Relaxed structures from a DFT study of these cases:
- the reaction Ni* + Hacnac(g) → Ni(acnac)* + H* (on O) (acnac = 4-iminopent-2-en-2-olate) at a top Ni atom (originally bonded to 5 O) on bare NiO(100)
- a top Ni atom (originally bonded to 5 O) carrying 1 acnac (the surface has 1 H on its O atoms; acnac = 4-iminopent-2-en-2-olate) on bare NiO(100)

They can include metastable forms and reference structures, such as a clean host or a free molecule. Learned potentials proposed many of the starting structures, and made any amorphous part.

A slab (C5H9NNi80O81), relaxed in r2SCAN+rVV10 with the first 64 atoms held:
176
Lattice="11.7531 0 0 2.9383 11.7208 0 0 0 27.5" pbc="T T F"
O 0 0.001 6
O 2.938 0.001 6
O 5.876 0.001 6
O 8.815 0.001 6
Ni 1.469 1.471 6.013
Ni 4.407 1.471 6.012
Ni 7.346 1.471 6.012
Ni 10.284 1.471 6.012
O 2.938 2.932 6
O 5.876 2.932 6
O 8.815 2.932 6
O 11.753 2.932 6
Ni 1.469 4.401 6.013
Ni 4.407 4.401 6.013
Ni 7.346 4.401 6.013
Ni 10.284 4.401 6.013
O 2.938 5.862 6
O 5.876 5.862 6
O 8.815 5.862 6
O 11.753 5.862 6
Ni 4.407 7.331 6.013
Ni 7.346 7.331 6.013
Ni 10.284 7.331 6.013
Ni 13.222 7.331 6.013
O 2.938 8.792 6
O 5.877 8.792 6
O 8.815 8.792 6
O 11.753 8.792 6
Ni 4.407 10.261 6.013
Ni 7.346 10.261 6.013
Ni 10.284 10.261 6.013
Ni 13.222 10.261 6.013
Ni 2.938 2.915 8.049
Ni 5.877 2.915 8.049
Ni 8.815 2.915 8.049
Ni 11.753 2.915 8.049
Ni 2.938 5.845 8.049
Ni 5.877 5.845 8.049
Ni 8.815 5.845 8.049
Ni 11.753 5.845 8.049
Ni 2.938 8.775 8.049
Ni 5.877 8.775 8.049
Ni 8.815 8.775 8.049
Ni 11.753 8.775 8.049
Ni 2.938 11.705 8.049
Ni 5.876 11.705 8.049
Ni 8.815 11.705 8.049
Ni 11.753 11.705 8.049
O 1.469 1.448 8.062
O 4.407 1.448 8.061
O 7.346 1.448 8.061
O 10.284 1.448 8.062
O 1.469 4.378 8.062
O 4.407 4.378 8.062
O 7.346 4.378 8.062
O 10.284 4.378 8.062
O 4.407 7.308 8.062
O 7.346 7.308 8.062
O 10.284 7.308 8.062
O 13.222 7.308 8.062
O 4.407 10.238 8.062
O 7.346 10.238 8.062
O 10.284 10.238 8.062
O 13.222 10.238 8.062
Ni 1.469 1.441 10.126
Ni 4.409 1.441 10.128
Ni 7.346 1.441 10.128
Ni 10.284 1.442 10.127
O 2.941 2.908 10.126
O 5.878 2.91 10.13
O 8.812 2.912 10.131
O 11.751 2.907 10.126
Ni 1.47 4.373 10.129
Ni 4.406 4.37 10.139
Ni 7.345 4.372 10.135
Ni 10.284 4.374 10.13
O 2.943 5.837 10.131
O 5.877 5.838 10.146
O 8.81 5.838 10.135
O 11.752 5.837 10.128
Ni 4.406 7.303 10.146
Ni 7.344 7.302 10.138
Ni 10.284 7.301 10.13
Ni 13.224 7.301 10.13
O 2.942 8.764 10.132
O 5.878 8.761 10.136
O 8.812 8.763 10.132
O 11.751 8.767 10.127
Ni 4.409 10.23 10.129
Ni 7.344 10.231 10.129
Ni 10.285 10.232 10.128
Ni 13.223 10.23 10.128
O 2.938 11.695 10.126
O 5.877 11.696 10.127
O 8.816 11.695 10.127
O 11.754 11.698 10.126
O 1.466 1.429 12.185
O 4.409 1.431 12.192
O 7.356 1.434 12.191
O 10.285 1.437 12.193
Ni 2.937 2.896 12.2
Ni 5.877 2.896 12.213
Ni 8.818 2.898 12.206
Ni 11.754 2.898 12.207
O 1.463 4.36 12.189
O 4.421 4.367 12.234
O 7.329 4.388 12.222
O 10.282 4.367 12.197
Ni 2.943 5.831 12.22
Ni 5.856 5.823 12.205
Ni 8.816 5.83 12.223
Ni 11.756 5.831 12.207
O 7.328 7.273 12.232
O 10.283 7.3 12.197
O 13.217 7.301 12.192
Ni 2.943 8.753 12.214
Ni 5.874 8.754 12.227
Ni 8.817 8.76 12.207
Ni 11.756 8.761 12.21
O 4.409 10.227 12.193
O 7.352 10.226 12.191
O 10.283 10.227 12.195
O 13.219 10.23 12.189
Ni 2.937 11.687 12.204
Ni 5.878 11.689 12.206
Ni 8.819 11.691 12.207
Ni 11.756 11.69 12.206
O 4.426 7.279 12.255
Ni 1.461 1.407 14.235
Ni 4.413 1.416 14.243
Ni 7.35 1.405 14.241
Ni 10.292 1.41 14.243
O 2.904 2.845 14.224
O 5.904 2.859 14.237
Ni 10.304 4.346 14.247
Ni 1.464 4.353 14.24
O 2.904 5.814 14.22
Ni 10.307 7.276 14.246
Ni 13.228 7.276 14.248
O 2.909 8.788 14.233
Ni 4.407 10.219 14.234
Ni 7.354 10.228 14.239
Ni 10.296 10.212 14.245
Ni 13.217 10.212 14.24
O 8.838 2.873 14.254
O 11.753 2.884 14.259
Ni 4.347 4.278 14.337
Ni 7.408 4.287 14.261
O 8.842 5.816 14.272
O 11.756 5.815 14.255
Ni 7.413 7.339 14.279
O 11.753 8.747 14.26
O 5.915 8.791 14.253
O 8.839 8.759 14.256
O 2.939 11.679 14.256
O 5.877 11.681 14.256
O 8.819 11.674 14.258
O 11.757 11.676 14.258
Ni 4.359 7.339 14.416
O 6.031 5.829 14.487
H 5.699 5.742 15.416
O 4.552 4.636 16.279
N 4.537 7.56 16.393
H 4.946 8.486 16.501
H 2.437 3.054 16.55
C 3.552 4.789 17.07
C 3.786 7.257 17.425
C 2.817 3.534 17.458
C 3.166 6 17.629
H 3.522 2.829 17.906
H 3.31 9.262 18.042
H 1.996 3.719 18.149
H 2.413 5.955 18.406
C 3.585 8.305 18.491
H 4.521 8.452 19.037
H 2.821 8.018 19.212

A slab (C5H9NNi80O81), relaxed in r2SCAN+rVV10 with the first 64 atoms held:
176
Lattice="11.7531 0 0 2.9383 11.7208 0 0 0 27.5" pbc="T T F"
O 0 0.001 6
O 2.938 0.001 6
O 5.876 0.001 6
O 8.815 0.001 6
Ni 1.469 1.471 6.013
Ni 4.407 1.471 6.012
Ni 7.346 1.471 6.012
Ni 10.284 1.471 6.012
O 2.938 2.932 6
O 5.876 2.932 6
O 8.815 2.932 6
O 11.753 2.932 6
Ni 1.469 4.401 6.013
Ni 4.407 4.401 6.013
Ni 7.346 4.401 6.013
Ni 10.284 4.401 6.013
O 2.938 5.862 6
O 5.876 5.862 6
O 8.815 5.862 6
O 11.753 5.862 6
Ni 4.407 7.331 6.013
Ni 7.346 7.331 6.013
Ni 10.284 7.331 6.013
Ni 13.222 7.331 6.013
O 2.938 8.792 6
O 5.877 8.792 6
O 8.815 8.792 6
O 11.753 8.792 6
Ni 4.407 10.261 6.013
Ni 7.346 10.261 6.013
Ni 10.284 10.261 6.013
Ni 13.222 10.261 6.013
Ni 2.938 2.915 8.049
Ni 5.877 2.915 8.049
Ni 8.815 2.915 8.049
Ni 11.753 2.915 8.049
Ni 2.938 5.845 8.049
Ni 5.877 5.845 8.049
Ni 8.815 5.845 8.049
Ni 11.753 5.845 8.049
Ni 2.938 8.775 8.049
Ni 5.877 8.775 8.049
Ni 8.815 8.775 8.049
Ni 11.753 8.775 8.049
Ni 2.938 11.705 8.049
Ni 5.876 11.705 8.049
Ni 8.815 11.705 8.049
Ni 11.753 11.705 8.049
O 1.469 1.448 8.062
O 4.407 1.448 8.061
O 7.346 1.448 8.061
O 10.284 1.448 8.062
O 1.469 4.378 8.062
O 4.407 4.378 8.062
O 7.346 4.378 8.062
O 10.284 4.378 8.062
O 4.407 7.308 8.062
O 7.346 7.308 8.062
O 10.284 7.308 8.062
O 13.222 7.308 8.062
O 4.407 10.238 8.062
O 7.346 10.238 8.062
O 10.284 10.238 8.062
O 13.222 10.238 8.062
Ni 1.468 1.441 10.126
Ni 4.409 1.441 10.128
Ni 7.346 1.442 10.128
Ni 10.284 1.441 10.127
O 2.943 2.908 10.127
O 5.88 2.911 10.131
O 8.813 2.911 10.132
O 11.752 2.906 10.126
Ni 1.469 4.374 10.129
Ni 4.406 4.37 10.14
Ni 7.345 4.373 10.135
Ni 10.284 4.374 10.13
O 2.941 5.837 10.133
O 5.875 5.838 10.146
O 8.807 5.837 10.135
O 11.75 5.838 10.128
Ni 4.406 7.303 10.146
Ni 7.344 7.302 10.138
Ni 10.284 7.301 10.13
Ni 13.224 7.301 10.131
O 2.944 8.763 10.132
O 5.878 8.761 10.136
O 8.814 8.763 10.132
O 11.754 8.768 10.127
Ni 4.409 10.23 10.129
Ni 7.345 10.231 10.129
Ni 10.285 10.232 10.128
Ni 13.223 10.23 10.128
O 2.936 11.695 10.126
O 5.875 11.697 10.126
O 8.815 11.697 10.127
O 11.752 11.698 10.126
O 1.462 1.431 12.185
O 4.407 1.43 12.193
O 7.353 1.436 12.191
O 10.282 1.436 12.193
Ni 2.937 2.897 12.201
Ni 5.877 2.897 12.214
Ni 8.818 2.898 12.206
Ni 11.753 2.898 12.207
O 1.464 4.36 12.189
O 4.425 4.366 12.235
O 7.332 4.39 12.223
O 10.284 4.366 12.196
Ni 2.943 5.831 12.219
Ni 5.855 5.823 12.204
Ni 8.816 5.831 12.222
Ni 11.756 5.83 12.207
O 7.326 7.274 12.232
O 10.28 7.298 12.197
O 13.214 7.302 12.194
Ni 2.943 8.753 12.214
Ni 5.874 8.755 12.227
Ni 8.817 8.76 12.206
Ni 11.755 8.761 12.21
O 4.411 10.228 12.193
O 7.355 10.226 12.19
O 10.287 10.227 12.194
O 13.224 10.228 12.189
Ni 2.937 11.687 12.204
Ni 5.878 11.689 12.206
Ni 8.819 11.691 12.207
Ni 11.756 11.689 12.206
O 4.423 7.28 12.254
Ni 1.462 1.408 14.235
Ni 4.413 1.416 14.243
Ni 7.35 1.404 14.243
Ni 10.292 1.41 14.244
O 2.905 2.846 14.223
O 5.905 2.859 14.239
Ni 10.304 4.346 14.247
Ni 1.464 4.352 14.24
O 2.904 5.814 14.217
Ni 10.307 7.276 14.247
Ni 13.227 7.274 14.248
O 2.908 8.789 14.235
Ni 4.407 10.219 14.235
Ni 7.354 10.229 14.238
Ni 10.295 10.212 14.245
Ni 13.217 10.212 14.24
O 8.837 2.872 14.254
O 11.751 2.883 14.259
Ni 4.347 4.279 14.339
Ni 7.408 4.287 14.263
O 8.841 5.815 14.272
O 11.755 5.815 14.255
Ni 7.412 7.339 14.279
O 11.753 8.748 14.261
O 5.913 8.79 14.253
O 8.839 8.759 14.256
O 2.937 11.678 14.256
O 5.876 11.681 14.257
O 8.821 11.675 14.258
O 11.756 11.677 14.259
Ni 4.359 7.338 14.412
O 6.03 5.826 14.491
H 5.699 5.748 15.421
O 4.536 4.633 16.285
N 4.527 7.552 16.39
H 2.47 3.009 16.549
H 4.924 8.483 16.503
C 3.521 4.787 17.055
C 3.726 7.261 17.39
C 2.796 3.53 17.455
C 3.109 6.002 17.587
H 2.732 9.068 17.945
H 3.496 2.859 17.961
H 1.941 3.718 18.102
H 2.336 5.96 18.344
C 3.419 8.344 18.394
H 4.331 8.883 18.658
H 2.965 7.954 19.303

A slab (C5H9NNi80O81, net moment 2 μB), relaxed in r2SCAN+rVV10 with the first 64 atoms held:
176
Lattice="11.7531 0 0 2.9383 11.7208 0 0 0 27.5" pbc="T T F"
O 0 0.001 6
O 2.938 0.001 6
O 5.876 0.001 6
O 8.815 0.001 6
Ni 1.469 1.471 6.013
Ni 4.407 1.471 6.012
Ni 7.346 1.471 6.012
Ni 10.284 1.471 6.012
O 2.938 2.932 6
O 5.876 2.932 6
O 8.815 2.932 6
O 11.753 2.932 6
Ni 1.469 4.401 6.013
Ni 4.407 4.401 6.013
Ni 7.346 4.401 6.013
Ni 10.284 4.401 6.013
O 2.938 5.862 6
O 5.876 5.862 6
O 8.815 5.862 6
O 11.753 5.862 6
Ni 4.407 7.331 6.013
Ni 7.346 7.331 6.013
Ni 10.284 7.331 6.013
Ni 13.222 7.331 6.013
O 2.938 8.792 6
O 5.877 8.792 6
O 8.815 8.792 6
O 11.753 8.792 6
Ni 4.407 10.261 6.013
Ni 7.346 10.261 6.013
Ni 10.284 10.261 6.013
Ni 13.222 10.261 6.013
Ni 2.938 2.915 8.049
Ni 5.877 2.915 8.049
Ni 8.815 2.915 8.049
Ni 11.753 2.915 8.049
Ni 2.938 5.845 8.049
Ni 5.877 5.845 8.049
Ni 8.815 5.845 8.049
Ni 11.753 5.845 8.049
Ni 2.938 8.775 8.049
Ni 5.877 8.775 8.049
Ni 8.815 8.775 8.049
Ni 11.753 8.775 8.049
Ni 2.938 11.705 8.049
Ni 5.876 11.705 8.049
Ni 8.815 11.705 8.049
Ni 11.753 11.705 8.049
O 1.469 1.448 8.062
O 4.407 1.448 8.061
O 7.346 1.448 8.061
O 10.284 1.448 8.062
O 1.469 4.378 8.062
O 4.407 4.378 8.062
O 7.346 4.378 8.062
O 10.284 4.378 8.062
O 4.407 7.308 8.062
O 7.346 7.308 8.062
O 10.284 7.308 8.062
O 13.222 7.308 8.062
O 4.407 10.238 8.062
O 7.346 10.238 8.062
O 10.284 10.238 8.062
O 13.222 10.238 8.062
Ni 1.473 1.442 10.135
Ni 4.404 1.447 10.136
Ni 7.344 1.443 10.132
Ni 10.287 1.437 10.129
O 2.939 2.906 10.14
O 5.873 2.903 10.139
O 8.82 2.898 10.126
O 11.755 2.902 10.131
Ni 1.472 4.373 10.133
Ni 4.41 4.378 10.146
Ni 7.344 4.369 10.129
Ni 10.285 4.367 10.123
O 2.928 5.825 10.125
O 5.888 5.826 10.125
O 8.819 5.837 10.125
O 11.749 5.838 10.125
Ni 4.41 7.297 10.11
Ni 7.344 7.298 10.126
Ni 10.282 7.305 10.125
Ni 13.223 7.305 10.123
O 2.929 8.779 10.141
O 5.889 8.781 10.13
O 8.812 8.771 10.132
O 11.749 8.774 10.127
Ni 4.405 10.224 10.136
Ni 7.342 10.233 10.138
Ni 10.28 10.237 10.127
Ni 13.228 10.227 10.14
O 2.943 11.695 10.137
O 5.873 11.695 10.139
O 8.81 11.698 10.136
O 11.756 11.696 10.136
O 4.419 7.296 12.083
O 1.471 1.429 12.211
O 4.403 1.437 12.211
O 7.348 1.431 12.202
O 10.296 1.423 12.204
Ni 2.944 2.923 12.23
Ni 5.872 2.916 12.228
Ni 8.821 2.887 12.203
Ni 11.761 2.896 12.208
O 1.465 4.376 12.202
O 4.406 4.372 12.238
O 7.368 4.35 12.177
O 10.287 4.355 12.188
Ni 8.819 5.819 12.193
Ni 11.745 5.822 12.193
Ni 2.967 5.877 12.205
Ni 5.863 5.854 12.241
O 7.358 7.308 12.191
O 10.278 7.306 12.19
O 13.197 7.31 12.176
Ni 5.847 8.71 12.201
Ni 8.806 8.768 12.213
Ni 11.74 8.773 12.197
O 4.404 10.206 12.221
O 7.321 10.216 12.235
O 10.273 10.24 12.2
O 13.238 10.207 12.23
Ni 2.938 11.678 12.215
Ni 5.876 11.689 12.22
Ni 8.808 11.7 12.211
Ni 11.758 11.685 12.213
Ni 2.97 8.696 12.258
Ni 7.347 1.427 14.248
Ni 10.288 1.408 14.248
Ni 7.381 4.316 14.229
Ni 10.286 4.328 14.236
O 6.054 5.745 14.229
O 8.867 5.805 14.246
O 11.707 5.801 14.247
O 2.814 5.871 14.192
Ni 7.407 7.2 14.216
Ni 10.263 7.278 14.237
Ni 13.08 7.279 14.195
Ni 10.276 10.22 14.245
Ni 4.382 10.254 14.232
Ni 1.48 1.441 14.254
Ni 4.402 1.476 14.255
O 2.932 2.922 14.277
O 5.876 2.878 14.277
O 8.836 2.86 14.263
O 11.756 2.875 14.266
Ni 1.447 4.347 14.25
Ni 4.427 4.505 14.325
O 5.937 8.841 14.285
O 8.803 8.754 14.272
O 11.712 8.768 14.262
Ni 13.192 10.198 14.275
Ni 7.405 10.281 14.283
O 2.933 11.653 14.287
O 5.872 11.691 14.285
O 8.821 11.699 14.273
O 11.756 11.671 14.268
O 2.902 8.681 14.353
H 5.442 8.254 14.887
Ni 3.525 7.142 15.38
O 4.157 5.604 16.239
H 6.001 3.777 16.604
N 4.163 8.284 16.648
H 3.83 9.244 16.618
C 5.047 5.59 17.179
C 5.573 4.229 17.506
C 4.986 8.014 17.635
H 4.745 3.584 17.81
C 5.479 6.712 17.862
H 5.125 10.095 18.176
H 6.32 4.258 18.296
C 5.413 9.116 18.56
H 6.202 6.577 18.654
H 6.495 9.097 18.695
H 4.96 8.98 19.544

A slab (C5H9NNi80O81, net moment 2 μB), relaxed in r2SCAN+rVV10 with the first 64 atoms held:
176
Lattice="11.7531 0 0 2.9383 11.7208 0 0 0 27.5" pbc="T T F"
O 0 0.001 6
O 2.938 0.001 6
O 5.876 0.001 6
O 8.815 0.001 6
Ni 1.469 1.471 6.013
Ni 4.407 1.471 6.012
Ni 7.346 1.471 6.012
Ni 10.284 1.471 6.012
O 2.938 2.932 6
O 5.876 2.932 6
O 8.815 2.932 6
O 11.753 2.932 6
Ni 1.469 4.401 6.013
Ni 4.407 4.401 6.013
Ni 7.346 4.401 6.013
Ni 10.284 4.401 6.013
O 2.938 5.862 6
O 5.876 5.862 6
O 8.815 5.862 6
O 11.753 5.862 6
Ni 4.407 7.331 6.013
Ni 7.346 7.331 6.013
Ni 10.284 7.331 6.013
Ni 13.222 7.331 6.013
O 2.938 8.792 6
O 5.877 8.792 6
O 8.815 8.792 6
O 11.753 8.792 6
Ni 4.407 10.261 6.013
Ni 7.346 10.261 6.013
Ni 10.284 10.261 6.013
Ni 13.222 10.261 6.013
Ni 2.938 2.915 8.049
Ni 5.877 2.915 8.049
Ni 8.815 2.915 8.049
Ni 11.753 2.915 8.049
Ni 2.938 5.845 8.049
Ni 5.877 5.845 8.049
Ni 8.815 5.845 8.049
Ni 11.753 5.845 8.049
Ni 2.938 8.775 8.049
Ni 5.877 8.775 8.049
Ni 8.815 8.775 8.049
Ni 11.753 8.775 8.049
Ni 2.938 11.705 8.049
Ni 5.876 11.705 8.049
Ni 8.815 11.705 8.049
Ni 11.753 11.705 8.049
O 1.469 1.448 8.062
O 4.407 1.448 8.061
O 7.346 1.448 8.061
O 10.284 1.448 8.062
O 1.469 4.378 8.062
O 4.407 4.378 8.062
O 7.346 4.378 8.062
O 10.284 4.378 8.062
O 4.407 7.308 8.062
O 7.346 7.308 8.062
O 10.284 7.308 8.062
O 13.222 7.308 8.062
O 4.407 10.238 8.062
O 7.346 10.238 8.062
O 10.284 10.238 8.062
O 13.222 10.238 8.062
Ni 1.47 1.445 10.125
Ni 4.41 1.441 10.125
Ni 7.347 1.437 10.127
Ni 10.283 1.442 10.124
O 2.939 2.908 10.13
O 5.878 2.9 10.125
O 8.819 2.904 10.126
O 11.754 2.913 10.132
Ni 1.47 4.376 10.136
Ni 4.413 4.374 10.127
Ni 7.347 4.373 10.13
Ni 10.284 4.379 10.132
O 2.925 5.826 10.124
O 5.889 5.824 10.125
O 8.817 5.842 10.137
O 11.756 5.843 10.142
Ni 4.415 7.299 10.11
Ni 7.337 7.301 10.141
Ni 10.282 7.304 10.138
Ni 13.224 7.304 10.139
O 2.924 8.774 10.126
O 5.887 8.777 10.14
O 8.81 8.764 10.143
O 11.752 8.766 10.138
Ni 4.409 10.229 10.124
Ni 7.339 10.224 10.142
Ni 10.28 10.225 10.133
Ni 13.224 10.229 10.133
O 2.939 11.701 10.125
O 5.878 11.702 10.126
O 8.813 11.69 10.135
O 11.752 11.692 10.132
O 4.41 7.284 12.083
O 1.469 1.449 12.196
O 4.414 1.431 12.192
O 7.35 1.418 12.194
O 10.284 1.442 12.192
Ni 2.944 2.904 12.207
Ni 5.892 2.887 12.197
Ni 8.82 2.895 12.204
Ni 11.754 2.91 12.205
O 4.412 4.349 12.189
O 7.362 4.346 12.182
O 1.485 4.383 12.224
O 10.291 4.376 12.205
Ni 5.853 5.841 12.246
Ni 8.807 5.832 12.218
Ni 11.766 5.841 12.232
Ni 2.982 5.862 12.191
O 7.325 7.301 12.226
O 10.282 7.302 12.214
O 13.229 7.3 12.238
Ni 2.983 8.732 12.209
Ni 8.789 8.75 12.233
Ni 11.757 8.761 12.222
O 7.312 10.208 12.231
O 10.272 10.214 12.207
O 13.229 10.226 12.209
O 4.41 10.254 12.176
Ni 5.883 11.699 12.196
Ni 8.807 11.673 12.212
Ni 11.751 11.68 12.207
Ni 14.682 11.702 12.192
Ni 5.814 8.719 12.261
Ni 1.472 1.447 14.241
Ni 4.417 1.404 14.24
Ni 7.352 1.389 14.24
Ni 10.275 1.43 14.241
Ni 4.496 4.272 14.219
Ni 7.385 4.298 14.239
Ni 10.282 4.361 14.248
O 2.925 5.729 14.229
O 2.958 8.866 14.208
Ni 4.397 10.358 14.194
O 11.736 0.019 14.252
O 5.894 2.808 14.253
O 2.947 2.886 14.264
O 8.836 2.868 14.263
O 11.745 2.901 14.266
Ni 1.434 4.296 14.265
O 5.979 5.644 14.259
O 8.835 5.826 14.269
O 11.777 5.83 14.295
Ni 7.251 7.209 14.253
Ni 10.268 7.28 14.257
Ni 13.236 7.35 14.299
O 8.757 8.728 14.291
O 5.779 8.798 14.35
O 11.748 8.762 14.277
Ni 7.324 10.214 14.278
Ni 10.264 10.188 14.251
Ni 13.21 10.253 14.257
O 8.81 11.644 14.263
O 5.887 11.716 14.261
O 11.742 11.668 14.263
H 3.555 6.274 14.737
Ni 4.273 8.207 15.408
O 2.756 7.557 16.29
H 6.408 7.882 16.561
H 12.653 5.793 16.736
N 5.439 7.593 16.657
C 2.768 6.681 17.249
C 13.164 6.177 17.627
C 5.211 6.718 17.602
H 7.237 6.049 17.79
C 3.911 6.232 17.88
H 12.558 7.009 17.996
H 1.459 5.402 18.388
C 6.368 6.23 18.425
H 3.801 5.497 18.664
H 6.12 5.311 18.952
H 6.645 6.982 19.168

A slab (C5H9NNi80O81), relaxed in r2SCAN+rVV10 with the first 64 atoms held:
176
Lattice="11.7531 0 0 2.9383 11.7208 0 0 0 27.5" pbc="T T F"
O 0 0.001 6
O 2.938 0.001 6
O 5.876 0.001 6
O 8.815 0.001 6
Ni 1.469 1.471 6.013
Ni 4.407 1.471 6.012
Ni 7.346 1.471 6.012
Ni 10.284 1.471 6.012
O 2.938 2.932 6
O 5.876 2.932 6
O 8.815 2.932 6
O 11.753 2.932 6
Ni 1.469 4.401 6.013
Ni 4.407 4.401 6.013
Ni 7.346 4.401 6.013
Ni 10.284 4.401 6.013
O 2.938 5.862 6
O 5.876 5.862 6
O 8.815 5.862 6
O 11.753 5.862 6
Ni 4.407 7.331 6.013
Ni 7.346 7.331 6.013
Ni 10.284 7.331 6.013
Ni 13.222 7.331 6.013
O 2.938 8.792 6
O 5.877 8.792 6
O 8.815 8.792 6
O 11.753 8.792 6
Ni 4.407 10.261 6.013
Ni 7.346 10.261 6.013
Ni 10.284 10.261 6.013
Ni 13.222 10.261 6.013
Ni 2.938 2.915 8.049
Ni 5.877 2.915 8.049
Ni 8.815 2.915 8.049
Ni 11.753 2.915 8.049
Ni 2.938 5.845 8.049
Ni 5.877 5.845 8.049
Ni 8.815 5.845 8.049
Ni 11.753 5.845 8.049
Ni 2.938 8.775 8.049
Ni 5.877 8.775 8.049
Ni 8.815 8.775 8.049
Ni 11.753 8.775 8.049
Ni 2.938 11.705 8.049
Ni 5.876 11.705 8.049
Ni 8.815 11.705 8.049
Ni 11.753 11.705 8.049
O 1.469 1.448 8.062
O 4.407 1.448 8.061
O 7.346 1.448 8.061
O 10.284 1.448 8.062
O 1.469 4.378 8.062
O 4.407 4.378 8.062
O 7.346 4.378 8.062
O 10.284 4.378 8.062
O 4.407 7.308 8.062
O 7.346 7.308 8.062
O 10.284 7.308 8.062
O 13.222 7.308 8.062
O 4.407 10.238 8.062
O 7.346 10.238 8.062
O 10.284 10.238 8.062
O 13.222 10.238 8.062
Ni 1.467 1.442 10.13
Ni 4.406 1.442 10.127
Ni 7.346 1.441 10.127
Ni 10.285 1.441 10.13
O 2.937 2.905 10.126
O 5.876 2.906 10.125
O 8.815 2.903 10.125
O 11.752 2.905 10.128
Ni 1.469 4.373 10.13
Ni 4.406 4.372 10.128
Ni 7.346 4.371 10.126
Ni 10.285 4.373 10.128
O 2.938 5.841 10.131
O 5.876 5.839 10.126
O 8.815 5.838 10.126
O 11.756 5.841 10.131
Ni 4.409 7.3 10.139
Ni 7.345 7.304 10.129
Ni 10.285 7.304 10.129
Ni 13.221 7.3 10.146
O 2.937 8.767 10.146
O 5.872 8.768 10.132
O 8.814 8.769 10.127
O 11.759 8.768 10.137
Ni 4.406 10.231 10.136
Ni 7.345 10.232 10.129
Ni 10.285 10.231 10.129
Ni 13.223 10.23 10.139
O 2.937 11.691 10.134
O 5.873 11.694 10.13
O 8.815 11.698 10.126
O 11.758 11.694 10.132
O 1.467 1.433 12.197
O 4.405 1.437 12.192
O 7.346 1.435 12.194
O 10.28 1.431 12.198
Ni 2.937 2.902 12.208
Ni 5.877 2.899 12.206
Ni 8.815 2.897 12.206
Ni 11.752 2.901 12.209
O 1.464 4.359 12.191
O 4.415 4.359 12.189
O 7.351 4.36 12.186
O 10.279 4.362 12.187
Ni 2.935 5.831 12.215
Ni 5.879 5.826 12.202
Ni 8.814 5.829 12.206
Ni 11.756 5.832 12.209
O 4.402 7.305 12.236
O 7.347 7.295 12.193
O 10.279 7.301 12.19
Ni 2.94 8.731 12.205
Ni 5.875 8.759 12.218
Ni 8.813 8.762 12.206
Ni 11.757 8.756 12.229
O 4.383 10.21 12.224
O 7.346 10.234 12.192
O 10.284 10.235 12.191
O 13.247 10.207 12.234
Ni 2.937 11.69 12.223
Ni 5.876 11.692 12.205
Ni 8.813 11.694 12.207
Ni 11.752 11.689 12.207
O 13.234 7.309 12.257
Ni 1.468 1.438 14.247
Ni 4.41 1.425 14.244
Ni 7.337 1.424 14.245
Ni 10.284 1.437 14.248
Ni 4.4 4.34 14.239
Ni 7.354 4.336 14.236
Ni 10.277 4.343 14.239
Ni 1.47 4.355 14.247
O 2.938 5.778 14.216
O 5.919 5.78 14.226
O 11.707 5.785 14.227
Ni 7.348 7.279 14.242
Ni 10.268 7.272 14.232
O 5.895 8.773 14.241
Ni 7.353 10.209 14.24
Ni 10.261 10.213 14.238
O 2.939 2.882 14.255
O 5.876 2.883 14.258
O 8.812 2.883 14.259
O 11.751 2.89 14.259
O 8.811 5.816 14.256
Ni 4.477 7.211 14.338
O 8.809 8.742 14.257
O 11.708 8.783 14.255
Ni 4.46 10.272 14.266
Ni 13.161 10.274 14.281
O 2.937 11.705 14.276
O 5.888 11.696 14.253
O 8.812 11.684 14.26
O 11.738 11.698 14.257
Ni 13.169 7.226 14.413
O 2.92 8.896 14.491
H 3.025 8.559 15.417
O 4.113 7.424 16.278
N 12.926 7.377 16.389
H 5.721 5.342 16.546
H 12.005 7.793 16.501
C 3.96 6.418 17.066
C 13.245 6.647 17.427
C 5.22 5.691 17.455
C 2.754 6.022 17.618
H 5.906 6.394 17.935
H 5.036 4.849 18.12
H 11.265 6.861 18.269
H 2.799 5.269 18.395
C 12.237 6.44 18.527
H 12.112 5.372 18.719
H 12.585 6.891 19.459
